Relaxed surfaces of IrO2 (P-3m1)

Miller indices refer to the conventional cell with roughly a = 3.1 Å, c = 4.5 Å. A slab's termination, or an adsorbate's site, needn't be the most stable one. Unless it was free, the lattice is the bulk crystal's, which may come from another functional.

A (0001) slab (2 Ir and 4 O atoms), relaxed in RPBE:
6
Lattice="3.1194 0 0 -1.5597 2.7015 0 0 0 20.4647" pbc="T T F"
O 1.56 0.901 6.493
Ir 0 0 7.423
O 0 1.801 8.353
O 1.56 0.901 12.112
Ir 0 0 13.042
O 0 1.801 13.972

A (0001) slab with H added as an adsorbate (1 H, 6 Ir and 12 O atoms), relaxed in RPBE with the first 9 atoms held:
19
Lattice="0 5.403 0 -4.6791 2.7015 0 0 0 20.4647" pbc="T T F"
O -1.56 0.901 5.243
O -3.119 3.602 5.243
O 0 3.602 5.243
Ir 0 0 6.173
Ir -1.56 2.702 6.173
Ir -3.119 5.403 6.173
O -3.119 1.801 7.103
O 0 1.801 7.103
O -1.56 4.503 7.103
O -3.109 3.596 10.944
O 0 3.614 10.944
O -1.57 6.298 10.944
Ir -1.586 2.717 11.864
Ir -3.093 5.418 11.864
Ir 0 5.372 11.864
O -3.119 1.801 12.834
O -1.56 4.503 12.834
O 0 1.801 12.93
H 0 1.801 13.902

A (0001) slab with CH3 added as an adsorbate (1 C, 3 H, 6 Ir and 12 O atoms), relaxed in RPBE with the first 9 atoms held:
22
Lattice="0 5.403 0 -4.6791 2.7015 0 0 0 20.4647" pbc="T T F"
O -1.56 0.901 5.243
O -3.119 3.602 5.243
O 0 3.602 5.243
Ir 0 0 6.173
Ir -1.56 2.702 6.173
Ir -3.119 5.403 6.173
O -3.119 1.801 7.103
O 0 1.801 7.103
O -1.56 4.503 7.103
O -3.105 3.594 11.003
O 0 3.619 11.003
O -1.574 6.295 11.003
Ir -1.576 2.711 11.927
Ir -3.103 5.412 11.927
Ir 0 5.384 11.927
O -3.119 1.801 12.884
O -1.56 4.503 12.884
O 0 1.801 13.029
C 0 1.801 14.484
H -0.902 1.281 14.828
H 0 2.842 14.828
H -3.778 3.982 14.828

A (0001) slab (6 Ir and 12 O atoms), relaxed in RPBE with the first 9 atoms held:
18
Lattice="0 5.403 0 -4.6791 2.7015 0 0 0 20.4647" pbc="T T F"
O -1.56 0.901 5.243
O -3.119 3.602 5.243
O 0 3.602 5.243
Ir 0 0 6.173
Ir -1.56 2.702 6.173
Ir -3.119 5.403 6.173
O -3.119 1.801 7.103
O 0 1.801 7.103
O -1.56 4.503 7.103
O -3.081 3.58 10.986
O 0 3.646 10.986
O -1.598 6.282 10.986
Ir 0 0.043 11.933
Ir -1.523 2.68 11.933
Ir -3.156 5.382 11.933
O -3.119 1.801 12.802
O -1.56 4.503 12.802
O 0 1.801 12.987
